Relaxed structures: Pnma SrCO3(101) on Fm-3m BaS(100)

2 cells of SrCO3(101) on 5 of BaS(100), with [10-1] along [01-3]; the film is strained by −1.1% and −1.7% in the plane and +1.5% along its normal. The learned potential PET-MAD placed the film on the substrate, for up to three pairs of terminations. DFT then relaxed up to 6 Å on each side of the interface, with the rest of the substrate held and the rest of the film rigid, and the same atoms of each slab alone.

The strained slab of Pnma SrCO3(101) alone (32 C, 96 O and 32 Sr atoms), relaxed in r2SCAN+rVV10:
160
Lattice="4.517 9.034 0 -9.034 4.517 0 0 0 32" pbc="T T F"
O 0.157 2.891 6.684
O -2.347 4.147 6.688
O -4.36 5.149 6.685
O -6.865 6.405 6.689
C 0.938 1.939 7.027
C -3.578 4.197 7.027
Sr -2.043 1.626 7.189
Sr -6.56 3.884 7.189
O 0.472 9.132 7.546
O -4.045 11.39 7.545
O 2.467 8.151 7.565
O -2.05 10.409 7.565
O 0.446 0.953 7.733
O -4.071 3.212 7.733
Sr -0.334 5.034 7.858
Sr -4.851 7.293 7.858
C 1.222 8.143 7.855
C -3.295 10.402 7.855
O 2.165 4.382 8.54
O -2.352 6.64 8.54
O 0.727 7.147 8.537
O -3.791 9.405 8.537
C 1.729 3.513 9.38
C -2.788 5.771 9.38
Sr 3.239 6.53 9.377
Sr -1.278 8.789 9.377
O -2.026 1.653 9.641
O -6.543 3.911 9.641
O 0.504 3.553 9.774
O -2.019 4.819 9.779
O -4.013 5.812 9.774
O -6.536 7.077 9.779
Sr 0.461 0.984 10.328
Sr -4.056 3.243 10.328
C 1.995 9.692 10.3
C -2.522 11.951 10.3
O 0.762 9.707 10.649
O -3.755 11.966 10.649
O 2.758 8.726 10.665
O -1.759 10.984 10.665
O 1.669 5.855 11.526
O -0.846 7.145 11.513
O -2.848 8.113 11.526
O -5.363 9.403 11.513
Sr -0.549 4.597 11.895
C 2.448 4.907 11.912
Sr -5.066 6.855 11.895
C -2.069 7.165 11.912
O -0.578 2.081 12.424
O -2.627 2.974 12.406
O -5.095 4.339 12.424
O -7.144 5.233 12.406
O -2.524 6.204 12.644
O -7.041 8.462 12.644
Sr 1.212 8.095 12.698
Sr -3.305 10.353 12.698
C -1.812 2.054 12.802
C -6.33 4.312 12.802
O 3.642 7.431 13.468
O -0.875 9.689 13.468
O -2.216 1.148 13.626
O -6.733 3.406 13.626
C 3.239 6.523 14.291
C -1.278 8.781 14.291
Sr 0.217 0.482 14.397
Sr -4.3 2.74 14.397
O -0.569 4.633 14.45
O -5.086 6.891 14.45
O 2.005 6.494 14.669
O -0.463 7.863 14.688
O -2.512 8.752 14.669
O -4.98 10.121 14.688
C -1.005 3.654 15.167
Sr 1.985 3.985 15.215
C -5.522 5.912 15.167
Sr -2.532 6.243 15.215
O -0.197 2.724 15.561
O -2.235 3.626 15.551
O -4.714 4.983 15.561
O -6.752 5.885 15.551
O 3.118 8.844 16.44
O -1.399 11.103 16.44
O 0.64 10.2 16.453
O -3.877 12.459 16.453
Sr 0.935 7.583 16.787
C 3.926 7.915 16.835
Sr -3.582 9.841 16.787
C -0.591 10.173 16.835
O 0.917 5.072 17.331
O -1.132 5.965 17.314
O -3.6 7.33 17.331
O -5.649 8.223 17.314
Sr -1.81 2.052 17.605
Sr -6.327 4.31 17.605
O -1.028 9.195 17.552
O -5.545 11.453 17.552
C -0.317 5.045 17.709
C -4.834 7.303 17.709
O 0.62 1.388 18.376
O -3.897 3.646 18.376
O -0.721 4.138 18.534
O -5.237 6.397 18.534
C 0.217 0.48 19.199
C -4.3 2.738 19.199
Sr 1.712 3.472 19.304
Sr -2.805 5.731 19.304
O 0.927 7.624 19.358
O -3.59 9.882 19.358
O -3.484 1.819 19.596
O -8.001 4.078 19.596
O 3.5 9.485 19.577
O -1.017 11.743 19.577
C 0.491 6.644 20.074
Sr 3.481 6.976 20.123
C -4.026 8.903 20.074
Sr -1.036 9.234 20.123
O 1.28 5.704 20.451
O -0.726 6.655 20.49
O -3.237 7.962 20.451
O -5.243 8.914 20.49
O 0.165 2.843 21.338
O -4.352 5.101 21.338
O -2.357 4.123 21.354
O -6.874 6.382 21.354
Sr -2.053 1.553 21.675
C 0.928 1.877 21.702
Sr -6.57 3.812 21.675
C -3.589 4.136 21.702
O 2.419 8.016 22.235
O 0.432 9.011 22.237
O -2.098 10.275 22.235
O -4.085 11.27 22.237
O 0.433 0.883 22.359
O -4.084 3.141 22.359
Sr -0.314 5.037 22.623
Sr -4.831 7.295 22.623
C 1.197 8.055 22.632
C -3.32 10.314 22.632
O 2.203 4.426 23.488
O -2.314 6.684 23.488
O 0.762 7.185 23.468
O -3.755 9.443 23.468
Sr 3.261 6.539 24.148
Sr -1.256 8.798 24.148
C 1.703 3.422 24.155
C -2.814 5.68 24.155
O -2.037 1.581 24.284
O -6.554 3.839 24.284
O 0.457 3.414 24.437
O -4.059 5.673 24.437
O -2.067 4.69 24.453
O -6.584 6.949 24.453
Sr 0.446 0.904 24.807
Sr -4.071 3.163 24.807
C 1.986 9.631 24.987
C -2.531 11.889 24.987
O 2.764 8.677 25.329
O 0.756 9.683 25.327
O -1.753 10.935 25.329
O -3.76 11.942 25.327
